Relaxed structures from a DFT study of Ti substituting for Al at the Σ3 (112)[1-10] symmetric tilt grain boundary in CsCl-type IrAl

They can include metastable forms and reference structures, such as a clean host or a free molecule. Learned potentials proposed many of the starting structures, and made any amorphous part.

A periodic cell (Al79Ir80Ti), relaxed in r2SCAN with the first 24 atoms held:
160
Lattice="8.4672 5.1851 0 -8.4672 5.1851 0 0 0 24.7844" pbc="T T T"
Ir -2.117 1.778 0
Ir 2.117 1.778 0
Al -6.35 4.373 0
Al -2.117 4.373 0
Al 2.117 4.373 0
Al 6.35 4.373 0
Ir -2.117 6.963 0
Ir 2.117 6.963 0
Al 0 0.901 1.334
Al -4.234 6.087 1.334
Al 0 6.087 1.334
Al 4.234 6.087 1.334
Ir -4.233 3.48 1.367
Ir 0 3.48 1.367
Ir 4.233 3.48 1.367
Ir 0 8.665 1.367
Al 0 0.901 23.45
Ir -4.233 3.48 23.418
Ir 0 3.48 23.418
Ir 4.233 3.48 23.418
Al -4.234 6.087 23.45
Al 0 6.087 23.45
Al 4.234 6.087 23.45
Ir 0 8.665 23.418
Al -2.116 2.601 2.49
Al 2.117 2.602 2.492
Ir -6.351 5.202 2.522
Ir -2.117 5.202 2.521
Ir 2.117 5.202 2.522
Ir 6.35 5.202 2.521
Al -2.117 7.787 2.492
Al 2.117 7.787 2.492
Al -4.234 4.333 3.742
Al 0.001 4.333 3.742
Al 4.233 4.333 3.744
Al 0 9.518 3.744
Ir 0 1.736 3.775
Ir -4.234 6.921 3.776
Ir 0 6.921 3.776
Ir 4.234 6.921 3.776
Ir -2.117 3.461 4.971
Ir 2.117 3.461 4.975
Al 6.351 6.05 4.962
Al -6.351 6.051 4.963
Al -2.116 6.051 4.961
Al 2.118 6.051 4.963
Ir -2.117 8.648 4.973
Ir 2.117 8.646 4.975
Ir 0.001 0 6.194
Al -4.233 2.592 6.192
Al 0.001 2.592 6.192
Al 4.234 2.594 6.193
Ir -4.234 5.186 6.19
Ir 0.002 5.186 6.19
Ir 4.234 5.185 6.194
Al 0.001 7.779 6.193
Ir -2.115 1.722 7.409
Ir 2.117 1.725 7.413
Al -6.348 4.321 7.423
Al -2.115 4.316 7.405
Al 2.118 4.321 7.423
Al 6.352 4.319 7.423
Ir -2.115 6.91 7.406
Ir 2.12 6.91 7.413
Al 0.001 0.853 8.643
Ir 4.232 3.449 8.614
Ir -4.228 3.452 8.61
Ir -0.001 3.452 8.61
Al -4.234 6.039 8.638
Al 0.004 6.039 8.639
Al 4.236 6.038 8.643
Ir 0.005 8.634 8.614
Ir -2.115 5.157 9.842
Al -2.115 2.574 9.89
Al 2.114 2.586 9.896
Ir -6.347 5.172 9.867
Ir 2.118 5.172 9.867
Ir 6.353 5.166 9.866
Al -2.115 7.771 9.886
Al 2.123 7.771 9.896
Ir -0.001 1.703 11.022
Ir -4.214 6.886 11.027
Ir -0.017 6.887 11.027
Ir 4.237 6.888 11.022
Al -4.242 4.279 11.057
Al 0.01 4.279 11.057
Al 4.231 4.286 11.057
Al 0.004 9.472 11.057
Ir -2.118 3.409 12.395
Ir 2.113 3.413 12.393
Al -6.349 6.002 12.393
Ti -2.113 5.96 12.393
Al 2.121 6.002 12.394
Al 6.353 5.992 12.393
Ir -2.121 8.598 12.392
Ir 2.115 8.598 12.393
Al -4.242 4.279 13.729
Al 0.011 4.279 13.73
Al 4.231 4.285 13.73
Al 0.004 9.471 13.73
Ir 0 1.703 13.764
Ir -4.213 6.886 13.759
Ir -0.016 6.887 13.759
Ir 4.238 6.888 13.764
Al -2.114 2.574 14.897
Al 2.114 2.586 14.89
Ir -6.347 5.172 14.92
Ir -2.115 5.157 14.943
Ir 2.118 5.172 14.92
Ir 6.353 5.166 14.921
Al -2.115 7.771 14.899
Al 2.124 7.771 14.89
Al 0.002 0.854 16.143
Al -4.234 6.04 16.148
Al 0.004 6.04 16.147
Al 4.236 6.039 16.143
Ir 4.233 3.449 16.171
Ir -4.228 3.452 16.177
Ir -0.001 3.452 16.176
Ir 0.005 8.634 16.172
Ir -2.115 1.722 17.377
Ir 2.117 1.725 17.373
Al -6.348 4.321 17.363
Al -2.115 4.316 17.381
Al 2.118 4.321 17.363
Al 6.352 4.319 17.363
Ir -2.115 6.91 17.38
Ir 2.12 6.91 17.373
Al -4.233 2.592 18.593
Al 0.002 2.592 18.593
Al 4.234 2.594 18.592
Ir -8.466 5.185 18.591
Ir -4.234 5.186 18.595
Ir 0.003 5.186 18.595
Ir 4.234 5.184 18.591
Al 0.001 7.779 18.592
Ir -2.116 3.461 19.814
Ir 2.117 3.461 19.81
Al 6.351 6.049 19.823
Al -6.351 6.051 19.822
Al -2.116 6.051 19.824
Al 2.119 6.051 19.822
Ir -2.116 8.648 19.812
Ir 2.117 8.646 19.81
Ir 0 1.735 21.009
Al -4.234 4.332 21.043
Al 0.001 4.332 21.043
Al 4.234 4.332 21.041
Ir -4.233 6.921 21.009
Ir 0.001 6.921 21.009
Ir 4.234 6.92 21.009
Al 0 9.517 21.041
Al -2.116 2.601 22.294
Al 2.117 2.602 22.293
Ir -6.35 5.202 22.262
Ir -2.117 5.202 22.264
Ir 2.117 5.202 22.263
Ir 6.351 5.202 22.263
Al -2.117 7.787 22.293
Al 2.117 7.787 22.293

A periodic cell (Al79Ir80Ti), relaxed in r2SCAN with the first 24 atoms held:
160
Lattice="8.4672 5.1851 0 -8.4672 5.1851 0 0 0 24.7844" pbc="T T T"
Ir -2.117 1.778 0
Ir 2.117 1.778 0
Al -6.35 4.373 0
Al -2.117 4.373 0
Al 2.117 4.373 0
Al 6.35 4.373 0
Ir -2.117 6.963 0
Ir 2.117 6.963 0
Al 0 0.901 1.334
Al -4.234 6.087 1.334
Al 0 6.087 1.334
Al 4.234 6.087 1.334
Ir -4.233 3.48 1.367
Ir 0 3.48 1.367
Ir 4.233 3.48 1.367
Ir 0 8.665 1.367
Al 0 0.901 23.45
Ir -4.233 3.48 23.418
Ir 0 3.48 23.418
Ir 4.233 3.48 23.418
Al -4.234 6.087 23.45
Al 0 6.087 23.45
Al 4.234 6.087 23.45
Ir 0 8.665 23.418
Al -2.116 2.602 2.491
Al 2.117 2.603 2.491
Ir -6.351 5.203 2.522
Ir -2.117 5.203 2.521
Ir 2.117 5.203 2.522
Ir 6.35 5.203 2.522
Al -2.117 7.788 2.491
Al 2.117 7.788 2.491
Al -4.234 4.333 3.742
Al 0 4.333 3.742
Al 4.233 4.334 3.743
Al 0 9.519 3.744
Ir 0 1.737 3.776
Ir -4.234 6.922 3.775
Ir 0.001 6.922 3.775
Ir 4.234 6.922 3.776
Ir -2.117 3.461 4.973
Ir 2.116 3.463 4.973
Al -2.116 6.05 4.957
Al -6.35 6.052 4.963
Al 2.118 6.052 4.963
Al 6.351 6.051 4.964
Ir -2.117 8.648 4.974
Ir 2.118 8.648 4.974
Ir 0.002 0.002 6.194
Al -4.232 2.594 6.194
Al 0 2.594 6.193
Al 4.232 2.595 6.192
Ir -4.232 5.186 6.191
Ir 0 5.187 6.192
Ir 4.233 5.187 6.194
Al 0.003 7.78 6.192
Ir -2.115 1.727 7.412
Ir 2.116 1.728 7.412
Al -6.34 4.326 7.42
Al -2.115 4.319 7.421
Al 2.109 4.326 7.42
Al 6.352 4.322 7.423
Ir -2.115 6.908 7.408
Ir 2.121 6.914 7.412
Al 0.005 0.856 8.644
Ir -4.228 3.451 8.614
Ir -0.001 3.451 8.614
Ir 4.221 3.455 8.612
Al -4.236 6.036 8.641
Al 0.006 6.037 8.642
Al 4.233 6.041 8.644
Ir 0.016 8.64 8.612
Al -2.115 2.581 9.9
Al 2.11 2.584 9.898
Ir -6.347 5.167 9.869
Ir -2.116 5.153 9.879
Ir 2.118 5.167 9.869
Ir 6.354 5.177 9.871
Ti -2.114 7.762 9.921
Al 2.127 7.769 9.899
Ir -0.001 1.703 11.024
Ir -4.251 6.878 11.03
Ir 0.022 6.88 11.033
Ir 4.239 6.888 11.024
Al -4.239 4.275 11.067
Al 0.007 4.277 11.066
Al 4.224 4.288 11.067
Al 0.013 9.474 11.067
Ir -2.119 3.403 12.398
Ir 2.117 3.407 12.4
Al -6.362 5.992 12.406
Al -2.115 5.99 12.406
Al 2.135 5.992 12.406
Al 6.353 5.997 12.405
Ir -2.116 8.593 12.407
Ir 2.112 8.591 12.402
Al -4.233 4.277 13.733
Al 0.003 4.277 13.733
Al 4.237 4.28 13.738
Al 0 9.466 13.738
Ir 0.001 1.7 13.769
Ir -4.233 6.885 13.768
Ir 0.005 6.885 13.769
Ir 4.239 6.885 13.769
Al -2.114 2.579 14.896
Al 2.117 2.58 14.893
Ir -6.347 5.164 14.922
Ir -2.114 5.163 14.922
Ir 2.118 5.165 14.923
Ir 6.352 5.162 14.928
Al -2.115 7.761 14.9
Al 2.121 7.765 14.894
Al 0.002 0.851 16.145
Al -4.231 6.035 16.145
Al 0.002 6.035 16.145
Al 4.236 6.036 16.145
Ir -4.231 3.448 16.176
Ir 0.002 3.448 16.176
Ir 4.235 3.446 16.177
Ir 0.003 8.631 16.178
Ir -2.115 1.722 17.377
Ir 2.118 1.72 17.375
Al -6.349 4.317 17.365
Al -2.115 4.317 17.365
Al 2.118 4.317 17.365
Al 6.352 4.317 17.366
Ir -2.115 6.905 17.376
Ir 2.119 6.906 17.375
Al 0.001 2.59 18.593
Ir -4.232 5.183 18.593
Ir 0.001 5.183 18.594
Ir 4.234 5.183 18.593
Al -4.233 7.775 18.593
Al 0.001 7.775 18.593
Al 4.235 7.776 18.593
Ir 0.001 10.368 18.593
Ir -2.116 3.46 19.812
Ir 2.117 3.459 19.811
Al -6.35 6.048 19.822
Al -2.116 6.048 19.823
Al 2.118 6.048 19.822
Al 6.351 6.048 19.823
Ir -2.116 8.644 19.811
Ir 2.117 8.644 19.811
Ir 0.001 1.734 21.009
Al -4.233 4.33 21.042
Al 0 4.33 21.042
Al 4.233 4.33 21.042
Ir -4.233 6.919 21.01
Ir 0 6.919 21.01
Ir 4.234 6.919 21.01
Al 0 9.515 21.042
Al -2.116 2.601 22.292
Al 2.117 2.601 22.293
Ir -6.35 5.201 22.263
Ir -2.117 5.201 22.263
Ir 2.117 5.201 22.263
Ir 6.351 5.201 22.263
Al -2.117 7.786 22.293
Al 2.117 7.786 22.293

A periodic cell (Al79Ir80Ti), relaxed in r2SCAN with the first 24 atoms held:
160
Lattice="8.4672 5.1851 0 -8.4672 5.1851 0 0 0 24.7844" pbc="T T T"
Ir -2.117 1.778 0
Ir 2.117 1.778 0
Al -6.35 4.373 0
Al -2.117 4.373 0
Al 2.117 4.373 0
Al 6.35 4.373 0
Ir -2.117 6.963 0
Ir 2.117 6.963 0
Al 0 0.901 1.334
Al -4.234 6.087 1.334
Al 0 6.087 1.334
Al 4.234 6.087 1.334
Ir -4.233 3.48 1.367
Ir 0 3.48 1.367
Ir 4.233 3.48 1.367
Ir 0 8.665 1.367
Al 0 0.901 23.45
Ir -4.233 3.48 23.418
Ir 0 3.48 23.418
Ir 4.233 3.48 23.418
Al -4.234 6.087 23.45
Al 0 6.087 23.45
Al 4.234 6.087 23.45
Ir 0 8.665 23.418
Al -2.117 2.604 2.492
Al 2.116 2.604 2.492
Ir -6.35 5.205 2.522
Ir -2.117 5.205 2.521
Ir 2.116 5.205 2.522
Ir 6.35 5.205 2.522
Al -2.117 7.79 2.492
Al 2.117 7.789 2.492
Al -4.234 4.337 3.743
Al -0.001 4.337 3.742
Al 4.233 4.337 3.742
Al 0 9.522 3.743
Ir 0 1.74 3.776
Ir -4.234 6.926 3.776
Ir 0 6.926 3.775
Ir 4.234 6.925 3.776
Ir -2.117 3.468 4.973
Ir 2.116 3.468 4.974
Al -6.349 6.056 4.963
Al -2.117 6.056 4.963
Al 2.117 6.057 4.963
Al 6.351 6.057 4.963
Ir -2.116 8.653 4.974
Ir 2.117 8.653 4.973
Ir 0.002 0.009 6.191
Al -4.233 2.601 6.193
Al 0.001 2.602 6.192
Al 4.234 2.601 6.192
Ir -4.233 5.192 6.192
Ir -0.001 5.194 6.191
Ir 4.234 5.191 6.193
Al 0 7.787 6.192
Ir -2.112 1.735 7.408
Ir 2.122 1.735 7.41
Al -6.348 4.328 7.422
Al -2.117 4.328 7.422
Al 2.117 4.33 7.42
Al 6.352 4.329 7.42
Ir -2.119 6.92 7.411
Ir 2.115 6.92 7.408
Al 0.014 0.869 8.638
Ir -4.232 3.462 8.611
Ir 0.001 3.462 8.608
Ir 4.235 3.466 8.63
Al -4.232 6.046 8.641
Al -0.01 6.054 8.638
Al 4.235 6.051 8.634
Ir 0.003 8.647 8.608
Al -2.11 2.597 9.893
Al 2.114 2.593 9.897
Ir -6.348 5.175 9.864
Ir -2.115 5.176 9.865
Ir 2.098 5.186 9.858
Ir 6.374 5.187 9.858
Al -2.111 7.778 9.899
Al 2.113 7.781 9.894
Ir 0.005 1.718 11.021
Ir -4.234 6.89 11.018
Ir -0.002 6.902 11.021
Ir 4.236 6.904 11.006
Al -4.233 4.294 11.06
Al -0.007 4.294 11.062
Ti 4.237 4.319 11.117
Al 0.009 9.479 11.062
Ir -2.121 3.417 12.391
Ir 2.101 3.424 12.407
Al -6.349 6.005 12.397
Al -2.114 6.007 12.397
Al 2.1 6.008 12.4
Al 6.372 6.008 12.401
Ir -2.103 8.61 12.41
Ir 2.113 8.602 12.393
Al -4.232 4.271 13.726
Al -0.005 4.276 13.732
Al 0.008 9.461 13.732
Ir -0.003 1.697 13.771
Al 4.235 4.268 13.802
Ir -4.231 6.886 13.764
Ir 0.008 6.881 13.771
Ir 4.237 6.864 13.757
Al -2.117 2.572 14.887
Al 2.115 2.57 14.892
Ir -6.345 5.158 14.92
Ir -2.117 5.157 14.92
Ir 2.111 5.154 14.933
Ir 6.361 5.155 14.934
Al -2.111 7.755 14.893
Al 2.122 7.757 14.887
Al 0.005 0.846 16.146
Al -4.231 6.027 16.14
Al -0.001 6.03 16.146
Al 4.236 6.027 16.144
Ir -4.232 3.435 16.167
Ir 0 3.441 16.178
Ir 4.236 3.434 16.19
Ir 0.004 8.627 16.178
Ir -2.116 1.716 17.374
Ir 2.119 1.714 17.376
Al -6.348 4.311 17.361
Al -2.115 4.311 17.361
Al 2.116 4.311 17.367
Al 6.354 4.311 17.367
Ir -2.115 6.9 17.377
Ir 2.12 6.901 17.374
Al 0 2.586 18.592
Ir -4.232 5.175 18.589
Ir 0.001 5.178 18.594
Ir 4.235 5.177 18.595
Al -4.233 7.768 18.6
Al 0.002 7.77 18.592
Al 4.235 7.769 18.591
Ir 0.001 10.363 18.594
Ir -2.117 3.456 19.81
Ir 2.117 3.455 19.812
Al -6.35 6.044 19.821
Al -2.116 6.044 19.822
Al 2.118 6.045 19.821
Al 6.351 6.045 19.821
Ir -2.116 8.64 19.812
Ir 2.118 8.64 19.81
Ir 0 1.731 21.01
Al -4.233 4.327 21.041
Al -0.001 4.328 21.042
Al 4.233 4.328 21.042
Ir -4.233 6.915 21.01
Ir 0.001 6.917 21.009
Ir 4.234 6.917 21.009
Al 0.001 9.513 21.041
Al -2.116 2.599 22.292
Al 2.116 2.599 22.293
Ir -6.35 5.199 22.262
Ir -2.117 5.199 22.263
Ir 2.117 5.2 22.262
Ir 6.351 5.2 22.263
Al -2.116 7.784 22.293
Al 2.118 7.784 22.292

A slab (Al79Ir80Ti), relaxed in r2SCAN with the first 24 atoms held:
160
Lattice="8.4672 5.1851 0 -8.4672 5.1851 0 0 0 36.31" pbc="T T F"
Al -0.002 0.932 17.431
Ir -4.236 3.514 17.407
Ir -0.002 3.514 17.407
Ir 4.231 3.514 17.407
Al -4.236 6.117 17.431
Al -0.002 6.117 17.431
Al 4.231 6.117 17.431
Ir -0.002 8.699 17.407
Ir -2.119 1.817 18.763
Ir 2.114 1.817 18.763
Al -6.353 4.407 18.77
Al -2.119 4.407 18.77
Al 2.114 4.407 18.77
Al 6.348 4.407 18.77
Ir -2.119 7.002 18.763
Ir 2.114 7.002 18.763
Al -0.002 0.924 20.101
Ir -4.236 3.503 20.126
Ir -0.002 3.503 20.126
Ir 4.231 3.503 20.126
Al -4.236 6.109 20.101
Al -0.002 6.109 20.101
Al 4.231 6.109 20.101
Ir -0.002 8.688 20.126
Al -6.395 5.921 6.473
Al -2.118 5.941 6.469
Al 2.16 5.92 6.474
Al 6.348 5.987 6.501
Ir 2.128 3.329 6.646
Ir -2.119 3.368 6.638
Ir -2.119 8.537 6.59
Ir 2.103 8.514 6.647
Al -4.244 4.274 7.488
Al 0.005 4.273 7.485
Al 4.235 4.286 7.49
Al -0.007 9.471 7.49
Ir -4.268 6.805 7.65
Ir 0.032 6.805 7.648
Ir -0.002 1.645 7.673
Ir 4.232 6.831 7.673
Ti -2.119 7.758 8.813
Al -2.12 2.575 8.915
Al 2.109 2.569 8.927
Ir -2.121 5.156 8.944
Ir 6.346 5.178 8.95
Al 2.117 7.754 8.928
Ir -6.356 5.161 8.959
Ir 2.114 5.161 8.959
Al 0.001 0.877 10.073
Al -4.236 6.06 10.067
Al -0.003 6.059 10.066
Al 4.225 6.061 10.073
Ir -4.235 3.472 10.151
Ir -0.007 3.472 10.151
Ir 4.226 3.479 10.15
Ir -0.001 8.664 10.152
Al -2.12 4.332 11.347
Al 6.347 4.326 11.345
Ir -2.121 1.735 11.367
Ir 2.114 1.738 11.37
Al -6.347 4.334 11.352
Al 2.107 4.334 11.352
Ir -2.121 6.917 11.378
Ir 2.111 6.923 11.37
Ir -0.003 0.032 12.586
Al -4.236 2.619 12.552
Al -0.004 2.619 12.552
Al 4.232 2.619 12.552
Ir -4.238 5.214 12.588
Ir -0.004 5.214 12.588
Ir 4.229 5.217 12.586
Al -0.005 7.804 12.552
Ir -2.12 3.485 13.797
Ir 2.114 3.486 13.798
Al -6.353 6.076 13.803
Al -2.12 6.075 13.805
Al 2.113 6.076 13.803
Al 6.347 6.076 13.801
Ir -2.12 8.673 13.799
Ir 2.113 8.671 13.798
Ir -0.003 1.771 14.999
Al -4.237 4.363 15.018
Al -0.003 4.363 15.018
Al 4.23 4.363 15.017
Ir -4.237 6.956 14.999
Ir -0.003 6.956 14.999
Ir 4.231 6.956 14.999
Al -0.003 9.549 15.017
Ir -6.353 5.231 16.248
Ir -2.12 5.231 16.248
Ir 2.114 5.231 16.248
Ir 6.348 5.231 16.248
Al -2.119 2.633 16.272
Al 2.114 2.633 16.272
Al -2.119 7.818 16.272
Al 2.114 7.818 16.272
Al -2.119 2.627 21.269
Al 2.114 2.627 21.269
Ir -6.353 5.228 21.278
Ir -2.119 5.228 21.278
Ir 2.114 5.228 21.278
Ir 6.348 5.228 21.278
Al -2.119 7.812 21.269
Al 2.114 7.812 21.269
Ir -0.003 1.754 22.534
Al -4.237 4.35 22.512
Al -0.003 4.35 22.512
Al 4.23 4.35 22.512
Ir -4.237 6.939 22.534
Ir -0.003 6.939 22.534
Ir 4.23 6.939 22.534
Al -0.004 9.535 22.512
Ir -2.121 3.487 23.723
Ir 2.112 3.487 23.723
Al -6.354 6.07 23.748
Al -2.12 6.07 23.748
Al 2.114 6.07 23.748
Al 6.347 6.07 23.748
Ir -2.121 8.672 23.723
Ir 2.112 8.672 23.723
Ir -0.004 0.002 24.944
Ir -4.238 5.187 24.944
Ir -0.004 5.187 24.944
Ir 4.229 5.187 24.944
Al -4.237 2.6 24.966
Al -0.003 2.6 24.966
Al 4.23 2.6 24.966
Al -0.003 7.785 24.966
Ir -2.121 1.741 26.157
Ir 2.113 1.741 26.157
Al -6.354 4.329 26.24
Al -2.12 4.329 26.24
Al 2.113 4.329 26.24
Al 6.347 4.329 26.24
Ir -2.121 6.926 26.157
Ir 2.113 6.926 26.157
Al -0.003 0.839 27.388
Ir -4.237 3.436 27.35
Ir -0.004 3.436 27.35
Ir 4.23 3.436 27.35
Al -4.236 6.024 27.388
Al -0.003 6.024 27.388
Al 4.231 6.024 27.388
Ir -0.004 8.621 27.35
Ir -6.35 5.107 28.639
Ir -2.116 5.107 28.639
Ir 2.117 5.107 28.639
Ir 6.351 5.107 28.639
Al -2.119 2.564 28.804
Al 2.114 2.564 28.804
Al -2.119 7.749 28.804
Al 2.114 7.749 28.804
Ir -0.001 1.634 29.659
Ir -4.234 6.819 29.659
Ir -0.001 6.819 29.659
Ir 4.233 6.819 29.659
Al -4.233 4.23 29.812
Al 0.001 4.23 29.812
Al 4.234 4.23 29.812
Al 0.001 9.415 29.812

A slab (Al79Ir80Ti), relaxed in r2SCAN with the first 24 atoms held:
160
Lattice="8.4672 5.1851 0 -8.4672 5.1851 0 0 0 36.31" pbc="T T F"
Al -0.002 0.932 17.431
Ir -4.236 3.514 17.407
Ir -0.002 3.514 17.407
Ir 4.231 3.514 17.407
Al -4.236 6.117 17.431
Al -0.002 6.117 17.431
Al 4.231 6.117 17.431
Ir -0.002 8.699 17.407
Ir -2.119 1.817 18.763
Ir 2.114 1.817 18.763
Al -6.353 4.407 18.77
Al -2.119 4.407 18.77
Al 2.114 4.407 18.77
Al 6.348 4.407 18.77
Ir -2.119 7.002 18.763
Ir 2.114 7.002 18.763
Al -0.002 0.924 20.101
Ir -4.236 3.503 20.126
Ir -0.002 3.503 20.126
Ir 4.231 3.503 20.126
Al -4.236 6.109 20.101
Al -0.002 6.109 20.101
Al 4.231 6.109 20.101
Ir -0.002 8.688 20.126
Al -6.35 5.966 6.5
Al -2.117 5.966 6.5
Al 2.117 5.966 6.5
Al 6.351 5.966 6.5
Ir -2.118 3.37 6.652
Ir 2.116 3.37 6.652
Ir -2.118 8.555 6.652
Ir 2.116 8.555 6.652
Al -4.236 4.299 7.506
Al -0.003 4.299 7.506
Al 4.231 4.299 7.506
Al -0.003 9.484 7.506
Ir 0 1.658 7.676
Ir -4.234 6.843 7.676
Ir 0 6.843 7.676
Ir 4.233 6.843 7.676
Al -2.12 2.575 8.923
Al 2.114 2.575 8.923
Al -2.12 7.76 8.923
Al 2.114 7.76 8.923
Ir -6.354 5.172 8.963
Ir -2.121 5.172 8.963
Ir 2.113 5.172 8.963
Ir 6.346 5.172 8.963
Al -0.004 0.877 10.071
Al -4.237 6.062 10.071
Al -0.004 6.062 10.071
Al 4.23 6.062 10.071
Ir -4.238 3.475 10.155
Ir -0.004 3.475 10.155
Ir 4.229 3.475 10.155
Ir -0.004 8.66 10.155
Al -6.354 4.333 11.349
Al -2.12 4.333 11.349
Al 2.113 4.333 11.349
Al 6.347 4.333 11.349
Ir -2.121 1.738 11.372
Ir 2.112 1.738 11.372
Ir -2.121 6.923 11.372
Ir 2.112 6.923 11.372
Ir -0.004 0.031 12.587
Al -4.237 2.62 12.553
Al -0.003 2.62 12.553
Al 4.23 2.62 12.553
Ir -4.238 5.216 12.587
Ir -0.004 5.216 12.587
Ir 4.229 5.216 12.587
Al -0.003 7.805 12.553
Ir -2.121 3.488 13.798
Ir 2.113 3.487 13.798
Al -6.354 6.077 13.802
Al -2.12 6.077 13.803
Al 2.113 6.077 13.802
Al 6.347 6.077 13.802
Ir -2.12 8.673 13.798
Ir 2.113 8.673 13.798
Ir -0.004 1.771 14.999
Al -4.237 4.363 15.018
Al -0.003 4.363 15.018
Al 4.23 4.363 15.017
Ir -4.237 6.956 14.999
Ir -0.003 6.956 14.999
Ir 4.23 6.956 14.999
Al -0.003 9.548 15.018
Ir -6.353 5.231 16.248
Ir -2.119 5.231 16.248
Ir 2.114 5.231 16.248
Ir 6.347 5.231 16.248
Al -2.119 2.633 16.272
Al 2.114 2.633 16.271
Al -2.119 7.818 16.272
Al 2.114 7.818 16.271
Al -2.119 2.627 21.268
Al 2.114 2.627 21.268
Ir -6.353 5.228 21.279
Ir -2.119 5.229 21.278
Ir 2.114 5.228 21.279
Ir 6.348 5.228 21.28
Al -2.119 7.813 21.269
Al 2.115 7.812 21.268
Ir -0.003 1.754 22.534
Al -4.236 4.351 22.511
Al -0.004 4.351 22.511
Al 4.231 4.351 22.512
Ir -4.237 6.941 22.534
Ir -0.003 6.941 22.534
Ir 4.231 6.939 22.534
Al -0.005 9.536 22.512
Ir -2.121 3.488 23.721
Ir 2.112 3.488 23.722
Al -6.354 6.072 23.747
Al -2.12 6.072 23.745
Al 2.114 6.071 23.747
Ir -2.121 8.672 23.727
Ir 2.114 8.674 23.722
Al 6.347 6.071 23.752
Ir -4.234 5.191 24.943
Ir -0.007 5.191 24.942
Ir 4.229 5.186 24.945
Ir 8.464 5.186 24.946
Al -4.234 2.6 24.963
Al -0.005 2.6 24.963
Al 4.233 2.602 24.969
Al -0.005 7.786 24.968
Ir -2.121 1.745 26.162
Ir 2.111 1.747 26.154
Al -6.341 4.337 26.229
Al -2.12 4.334 26.237
Al 2.1 4.337 26.228
Ir -2.121 6.928 26.171
Ir 2.115 6.932 26.154
Al 6.347 4.326 26.252
Ir -4.23 3.44 27.344
Ir -0.011 3.439 27.344
Al -0.004 0.84 27.383
Ir 4.205 3.439 27.354
Al -4.228 6.027 27.399
Al -0.01 6.026 27.4
Al 4.231 6.025 27.382
Ir 0.021 8.623 27.352
Ir -6.345 5.115 28.628
Ir 2.108 5.114 28.629
Ir 6.349 5.113 28.649
Ir -2.118 5.092 28.658
Al -2.12 2.571 28.827
Al 2.094 2.577 28.783
Al 2.135 7.762 28.781
Ti -2.119 7.76 28.861
Ir 0.003 1.631 29.652
Ir 4.226 6.814 29.651
Ir -4.26 6.862 29.677
Ir 0.024 6.861 29.678
Al -4.242 4.236 29.804
Al 0.006 4.235 29.804
Al 4.212 4.246 29.847
Al 0.018 9.431 29.844
